Relaxed structures from a DFT study of C on O's site in MgO (Fm-3m)

They can include metastable forms, forms that only their symmetry keeps from distorting, and reference structures, such as a clean host or a free molecule. Many lattices were held, and may come from another functional. Learned potentials proposed many of the starting structures, and made any amorphous part.

A supercell with the defect (1 C, 80 Mg and 79 O atoms, charge +3, net moment 1 μB), relaxed in HSE06:
160
Lattice="4.2038 8.4076 -8.4076 8.4076 8.4076 4.2038 8.4076 -8.4076 4.2038" pbc="T T T"
O 6.467 10.209 -6.495
Mg 4.101 6.202 -6.307
O 6.281 6.204 -6.29
Mg 5.93 8.027 -5.909
O 10.455 8.414 -4.255
O 8.407 2.1 -4.206
Mg 10.48 2.109 -4.211
Mg 4.197 4.19 -4.204
O 6.307 4.18 -4.188
Mg 8.412 4.185 -4.202
O 10.515 4.203 -4.21
O 4.214 6.317 -4.215
O 8.382 6.34 -4.241
Mg 10.497 6.312 -4.216
O 8.387 10.494 -4.237
Mg 10.517 10.508 -4.198
O 10.508 12.612 -4.214
O 12.662 14.759 -4.176
Mg 6.31 6.199 -4.093
O 6.285 8.388 -4.097
Mg 8.384 8.418 -4.112
O 8.401 -0.005 -2.099
Mg 10.454 -0.015 -2.086
O 12.514 -0.028 -2.088
O 2.119 2.074 -2.105
Mg 4.239 2.135 -2.137
O 6.321 2.096 -2.107
Mg 8.411 2.108 -2.108
O 10.503 2.102 -2.11
Mg 12.539 2.079 -2.117
O 4.203 4.219 -2.113
Mg 6.32 4.191 -2.082
O 8.417 4.215 -2.107
Mg 10.507 4.206 -2.11
O 12.659 4.158 -2.118
O 16.804 4.225 -2.105
Mg 14.723 4.337 -2.114
O 6.313 6.293 -2.071
Mg 8.417 6.301 -2.082
O 10.511 6.301 -2.121
Mg 12.603 6.321 -2.114
O 14.706 6.334 -2.104
O 8.403 8.407 -2.088
Mg 10.508 8.407 -2.113
O 12.598 8.408 -2.118
Mg 14.713 8.415 -2.105
O 16.816 8.409 -2.098
Mg 8.406 10.513 -2.078
O 10.494 10.503 -2.117
Mg 12.606 10.497 -2.108
O 14.709 10.498 -2.098
Mg 16.814 10.498 -2.1
Mg 14.701 12.549 -2.081
Mg 10.482 12.589 -2.105
O 12.591 12.584 -2.108
Mg 4.373 0.035 -0.141
Mg 2.139 2.276 -0.142
Mg 6.316 -2.111 0.002
O 8.398 -2.106 0.008
Mg 10.489 -2.109 0.004
O 6.331 0.01 0.013
Mg 8.421 0.002 -0.004
O 10.489 0 0.012
Mg 6.356 2.141 -0.018
O 8.42 2.113 0.001
Mg 10.499 2.11 -0.001
O 12.65 2.077 -0.037
O 4.285 2.184 -0.046
O 6.335 4.225 0.015
Mg 8.427 4.218 0.003
O 10.529 4.208 -0.002
Mg 12.621 4.193 -0.011
O 14.715 4.157 -0.048
Mg 16.808 4.214 0.008
Mg 4.245 4.253 -0.019
Mg 6.324 6.312 0.017
O 8.434 6.318 0.018
Mg 10.52 6.293 -0.025
O 12.61 6.301 -0.007
Mg 14.707 6.317 0.001
O 16.798 6.3 0
Mg 18.881 6.296 -0.001
Mg 8.405 8.408 -0.009
O 10.514 8.405 -0.043
Mg 12.626 8.411 -0.035
O 14.706 8.406 0.001
Mg 16.804 8.408 -0.006
O 18.885 8.405 0.004
Mg 20.87 8.407 0.022
Mg 10.512 10.522 -0.028
O 12.607 10.506 -0.006
Mg 14.719 10.501 -0.002
Mg 12.507 0.003 0.108
Mg 14.722 2.083 0.097
C 2.765 0.667 1.198
O 3.899 0.164 1.915
Mg 10.521 8.412 1.923
Mg 6.307 -4.213 2.103
O 8.413 -4.206 2.112
Mg 10.514 -4.162 2.067
Mg 4.18 -2.183 2.09
O 6.256 -2.055 2.092
Mg 8.415 -2.105 2.103
O 10.511 -2.097 2.099
Mg 12.609 -2.101 2.12
Mg 6.431 0.013 2.094
O 8.428 0.001 2.106
Mg 10.496 0.003 2.125
O 12.6 0 2.13
O 6.325 2.094 2.097
Mg 8.436 2.114 2.102
O 10.524 2.102 2.093
Mg 12.61 2.102 2.127
O 14.713 2.1 2.125
Mg 4.339 2.241 2.102
Mg 6.347 4.242 2.102
O 8.431 4.218 2.115
Mg 10.522 4.186 2.093
O 12.615 4.205 2.103
Mg 14.71 4.204 2.113
O 16.798 4.193 2.098
O 6.325 6.319 2.121
Mg 8.428 6.317 2.116
Mg 12.611 6.296 2.091
O 14.697 6.308 2.106
Mg 16.8 6.295 2.105
O 18.888 6.284 2.098
O 12.582 8.42 2.098
Mg 14.752 8.411 2.069
Mg 14.7 -0.014 2.16
O 10.524 6.359 2.159
O 8.474 8.413 2.165
O 8.475 -6.352 4.22
Mg 8.399 -4.185 4.2
O 10.52 -4.172 4.212
O 8.397 -2.096 4.196
Mg 10.511 -2.072 4.194
O 12.619 -2.093 4.213
Mg 8.416 0.002 4.209
O 10.506 0.002 4.207
Mg 12.608 0.002 4.219
O 14.729 -0.002 4.228
O 8.403 2.091 4.197
Mg 10.513 2.085 4.208
O 12.619 2.095 4.212
Mg 14.717 2.099 4.22
O 16.822 2.097 4.217
Mg 8.402 4.169 4.202
O 10.515 4.165 4.205
Mg 12.623 4.167 4.205
O 14.704 4.213 4.216
Mg 16.809 4.201 4.208
O 18.913 4.201 4.201
Mg 10.514 6.149 4.226
O 12.564 6.369 4.22
Mg 12.619 -2.076 6.307
Mg 14.699 0.002 6.305
O 14.729 2.094 6.32
Mg 16.813 2.1 6.303
O 12.611 4.19 6.303
